Relaxed surfaces of Zn2SeS (P-4m2)

Miller indices refer to the conventional cell with roughly a = 3.9 Å, c = 5.5 Å. A slab's termination, or an adsorbate's site, needn't be the most stable one. Unless it was free, the lattice is the bulk crystal's, which may come from another functional.

A (001) slab (6 S, 6 Se and 12 Zn atoms), relaxed in r2SCAN+rVV10 with the first 10 atoms held:
24
Lattice="5.5043 0 0 0 5.5043 0 0 0 30.4479" pbc="T T F"
Zn 1.376 1.376 12.473
Zn 4.128 4.128 12.473
S 2.752 0 13.776
S 0 2.752 13.776
Zn 4.128 1.376 15.08
Zn 1.376 4.128 15.08
Se 0 0 16.528
Se 2.752 2.752 16.528
Zn 1.376 1.376 17.975
Zn 4.128 4.128 17.975
Zn 4.128 4.128 8.041
S 2.629 0.123 8.205
S 0.123 2.629 8.205
Zn 4.128 1.376 9.553
Zn 1.376 4.128 9.553
Se 2.756 2.756 11.024
Se 5.5 5.5 11.024
S 2.742 0.01 19.28
S 0.01 2.742 19.28
Zn 4.128 1.376 20.605
Zn 1.376 4.128 20.605
Se 2.949 2.949 22.105
Se 5.308 5.308 22.105
Zn 1.376 1.376 22.287

A (112) slab (7 S, 7 Se and 14 Zn atoms), relaxed in r2SCAN+rVV10:
28
Lattice="5.5043 0 0 0 7.7831 0 0 0 25.7165" pbc="T T F"
Se 0.052 3.933 6.783
S 0.009 7.735 6.951
Zn 4.522 1.913 7.451
Zn 4.379 5.861 7.503
Zn 1.259 3.945 8.89
Zn 1.319 7.721 8.85
Se 2.676 1.958 8.964
S 2.672 5.818 9.005
Se 5.459 0.004 10.907
S 5.448 3.882 10.875
Zn 4.079 5.785 10.897
Zn 4.053 1.992 10.975
Zn 1.298 3.832 12.787
Zn 1.298 0.053 12.929
S 2.684 1.943 12.858
Se 2.676 5.834 12.858
Zn 4.053 1.894 14.742
S 5.448 0.003 14.842
Se 5.459 3.881 14.81
Zn 4.079 5.884 14.819
S 2.672 5.85 16.711
Se 2.676 1.928 16.752
Zn 1.259 7.723 16.826
Zn 1.319 3.948 16.866
Zn 4.379 5.807 18.214
Zn 4.522 1.973 18.265
S 0.009 3.934 18.766
Se 0.052 7.736 18.933

A (100) slab (4 S, 4 Se and 8 Zn atoms), relaxed in r2SCAN+rVV10 with the first 8 atoms held:
16
Lattice="3.8921 0 0 0 5.5026 0 0 0 27.5625" pbc="T T F"
Se 0 0 10.862
Zn 1.946 1.448 10.862
S 1.946 2.751 12.808
Zn 0 4.055 12.808
Se 0 0 14.754
Zn 1.946 1.448 14.754
S 1.946 2.751 16.7
Zn 0 4.055 16.7
Se 0 5.424 6.762
Zn 1.946 1.058 7.482
Zn 0 4.12 8.809
S 1.946 2.792 8.952
Se 0 0.016 18.653
Zn 1.946 1.472 18.693
Zn 0 3.702 20.2
S 1.946 2.661 20.677
